Relaxed surfaces of Pb2Mo3O8 (R3m)

Miller indices refer to the conventional cell with roughly a = 5.8 Å, c = 19.2 Å. A slab's termination, or an adsorbate's site, needn't be the most stable one. Unless it was free, the lattice is the bulk crystal's, which may come from another functional.

A (0001) slab (6 Mo, 16 O and 4 Pb atoms), relaxed in r2SCAN with the first 10 atoms held:
26
Lattice="5.7605 0 0 -2.8802 4.9887 0 0 0 26.3801" pbc="T T F"
O 0 1.713 10.98
O -1.397 4.132 10.98
O 1.397 4.132 10.98
O 2.88 1.663 11.377
Pb 0 0 12.38
Pb 0 3.326 14
O 0 1.603 15.418
O -1.492 4.187 15.418
O 1.492 4.187 15.418
O 2.88 1.663 15.656
Pb 0 0 7.348
O 1.489 0.859 8.709
O 4.272 0.859 8.709
O 2.88 3.27 8.709
O 0 3.326 8.947
Mo 2.88 0.179 9.947
Mo 1.595 2.405 9.947
Mo 4.165 2.405 9.947
Mo 1.285 0.742 16.656
Mo 4.476 0.742 16.656
Mo 2.88 3.505 16.656
O 2.88 0.04 17.681
O 1.475 2.474 17.681
O 4.286 2.474 17.681
O 0 0 18.084
Pb 0 3.326 19.086

A (10-17) slab (15 Mo, 40 O and 10 Pb atoms), relaxed in r2SCAN with the first 27 atoms held:
65
Lattice="5.7605 0 0 -2.8802 13.4358 0 0 0 28.9555" pbc="T T F"
Mo 0 4.195 11.803
O 2.88 7.951 12.312
Pb 0 9.893 12.273
O 1.388 2.99 12.533
O 4.372 2.99 12.533
O 0 7.709 12.63
Mo 1.598 6.593 13.185
Mo 4.163 6.593 13.185
O 0 5.297 13.587
O 2.88 5.229 13.823
O -1.484 9.936 13.914
O 1.484 9.936 13.914
Pb 2.88 3.029 14.191
Mo 2.88 8.517 14.294
Pb 0 0.779 14.764
O 0 12.273 14.803
O -1.492 7.313 15.024
O 1.492 7.313 15.024
O 2.88 12.031 15.122
Mo -1.282 10.915 15.677
Mo 1.282 10.915 15.677
O 2.88 9.619 16.078
O 0 9.551 16.315
O 1.484 0.822 16.405
O 4.277 0.822 16.405
Pb 0 7.351 16.683
Mo 0 12.839 16.786
Pb 0 1.561 7.227
O 2.88 12.706 7.248
O 0 12.991 7.203
O 0 10.362 7.724
Mo -1.345 11.681 8.076
Mo 1.345 11.681 8.076
O 2.88 10.506 8.364
O 1.446 1.394 8.875
O 4.314 1.394 8.875
Mo 2.88 0.017 9.195
O 0 3.671 9.828
Pb 2.88 5.628 9.787
O -1.356 12.082 9.932
O 1.356 12.082 9.932
O 2.88 3.432 10.153
Mo 1.285 2.306 10.674
Mo 4.476 2.306 10.674
O 2.88 1.003 11.039
O 0 0.911 11.273
O 1.407 5.61 11.441
O 4.354 5.61 11.441
Pb 2.88 12.135 11.567
O 0 3.134 17.19
Pb 2.88 5.137 17.199
O -1.396 11.646 17.521
O 1.396 11.646 17.521
O 2.88 2.929 17.587
Mo 1.294 1.803 18.15
Mo 4.467 1.803 18.15
O 2.88 0.523 18.567
O 0 0.467 18.823
O 1.434 5.117 18.906
O 4.327 5.117 18.906
Mo 0 3.783 19.055
Pb 2.88 11.717 19.145
O 1.376 2.656 19.956
O 4.385 2.656 19.956
Pb 2.88 4.266 20.595

A (10-14) slab (12 Mo, 32 O and 8 Pb atoms), relaxed in r2SCAN with the first 18 atoms held:
52
Lattice="5.7605 0 0 0 9.4482 0 0 0 29.2668" pbc="T T F"
Mo 0 3.428 12.895
O 1.397 4.896 12.902
O 4.364 4.896 12.902
O 1.388 2.073 13.281
O 4.372 2.073 13.281
O 2.88 6.917 14.376
O 0 6.599 14.62
Pb 2.88 1.673 14.891
O 0 4.02 14.906
Mo 1.598 5.376 14.86
Mo 4.163 5.376 14.86
Pb 0 8.8 14.85
O 2.88 3.892 15.116
Mo 2.88 6.94 16.438
O 1.484 8.408 16.445
O 4.277 8.408 16.445
O 1.492 5.585 16.824
O 4.269 5.585 16.824
O 2.88 6.854 7.125
O 0 9.244 7.245
O 2.88 0.086 7.271
Pb 0 2.043 7.784
O 0 6.833 7.777
Mo 1.534 8.048 7.787
Mo 4.227 8.048 7.787
Mo 2.88 0.032 9.312
O 1.444 1.447 9.351
O 4.316 1.447 9.351
O 1.523 7.971 9.685
O 4.237 7.971 9.685
O 0 3.416 10.845
O 2.88 3.081 11.099
O 2.88 0.522 11.346
Mo 1.279 1.871 11.313
Mo 4.481 1.871 11.313
Pb 2.88 5.252 11.262
Pb 0 7.598 11.281
O 0 0.373 11.552
O 0 1.007 17.78
O 2.88 0.71 18.112
Pb 2.88 2.95 18.301
Mo 1.295 8.927 18.377
Mo 4.466 8.927 18.377
Pb 0 5.273 18.468
O 2.88 7.573 18.453
O 0 7.471 18.691
Mo 0 1.168 19.748
O 1.432 2.499 19.941
O 4.328 2.499 19.941
O 1.376 9.301 20.338
O 4.384 9.301 20.338
Pb 2.88 1.254 21.365
